Relaxed structures: P-3m1 HfSe2(0001) on R-3m RbLaO2(0001)

2 cells of HfSe2(0001) on 2 of RbLaO2(0001), with [11-20] along [11-20]; the film is strained by −0.9% and −0.9% in the plane and +1.1% along its normal. The learned potential PET-MAD placed the film on the substrate, for up to three pairs of terminations. DFT then relaxed up to 6 Å on each side of the interface, with the rest of the substrate held and the rest of the film rigid, and the same atoms of each slab alone.

The interface (8 Hf, 6 La, 12 O, 6 Rb and 16 Se atoms), relaxed in r2SCAN+rVV10:
48
Lattice="-1.8612 3.2237 0 -5.5835 -3.2237 0 0 0 57.6" pbc="T T F"
Rb -3.918 -0.114 6.928
O -1.978 -1.141 8.697
O -5.531 -1.044 8.888
La -1.863 1.077 9.822
La -3.742 -2.157 10.055
O -1.928 3.184 11.115
O -3.683 0.024 11.197
Rb -5.583 -1.075 13.168
Rb -1.861 -1.075 13.168
O -3.722 -2.149 15.222
O -1.861 1.075 15.222
La -3.722 0 16.413
La 0 0 16.413
O -5.583 -1.075 17.605
O -1.861 -1.075 17.605
Rb -3.722 -2.149 19.658
Rb -1.861 1.075 19.658
O -3.758 -0.035 21.625
O -7.368 0.028 21.721
La -3.7 2.144 22.772
La -5.575 -1.087 23.025
O -1.917 1.024 23.913
O -5.45 1.13 24.09
Rb -3.509 0.079 25.941
Se -5.309 -1.044 28.809
Se -3.431 2.194 28.813
Hf -5.305 1.107 30.398
Hf -1.578 1.111 30.413
Se -7.168 0.032 31.968
Se -3.448 0.03 31.962
Se -5.302 -1.048 35.042
Se -3.441 2.176 35.042
Hf -5.301 1.105 36.616
Hf -1.579 1.105 36.616
Se -7.163 0.031 38.187
Se -3.44 0.031 38.187
Se -5.302 -1.048 41.301
Se -3.441 2.176 41.301
Hf -5.301 1.105 42.875
Hf -1.579 1.105 42.875
Se -7.163 0.031 44.446
Se -3.44 0.031 44.446
Se -5.306 -1.039 47.554
Se -3.444 2.184 47.554
Hf -5.307 1.106 49.121
Hf -1.584 1.106 49.121
Se -7.168 0.035 50.689
Se -3.445 0.035 50.689

The strained slab of P-3m1 HfSe2(0001) alone (8 Hf and 16 Se atoms), relaxed in r2SCAN+rVV10:
24
Lattice="-1.8612 3.2237 0 -5.5835 -3.2237 0 0 0 35.84" pbc="T T F"
Se -5.274 -1.054 6.982
Se -3.412 2.169 6.982
Hf -1.551 1.091 8.55
Hf -5.274 1.092 8.55
Se -7.134 0.023 10.116
Se -3.412 0.023 10.116
Se -5.272 -1.054 13.211
Se -3.41 2.17 13.211
Hf -5.27 1.099 14.785
Hf -1.548 1.099 14.785
Se -7.132 0.025 16.356
Se -3.41 0.025 16.356
Se -5.272 -1.054 19.471
Se -3.41 2.17 19.471
Hf -5.27 1.099 21.044
Hf -1.548 1.099 21.044
Se -7.132 0.025 22.615
Se -3.41 0.025 22.615
Se -5.275 -1.045 25.724
Se -3.414 2.178 25.724
Hf -5.276 1.1 27.29
Hf -1.554 1.1 27.29
Se -7.137 0.029 28.858
Se -3.415 0.029 28.858
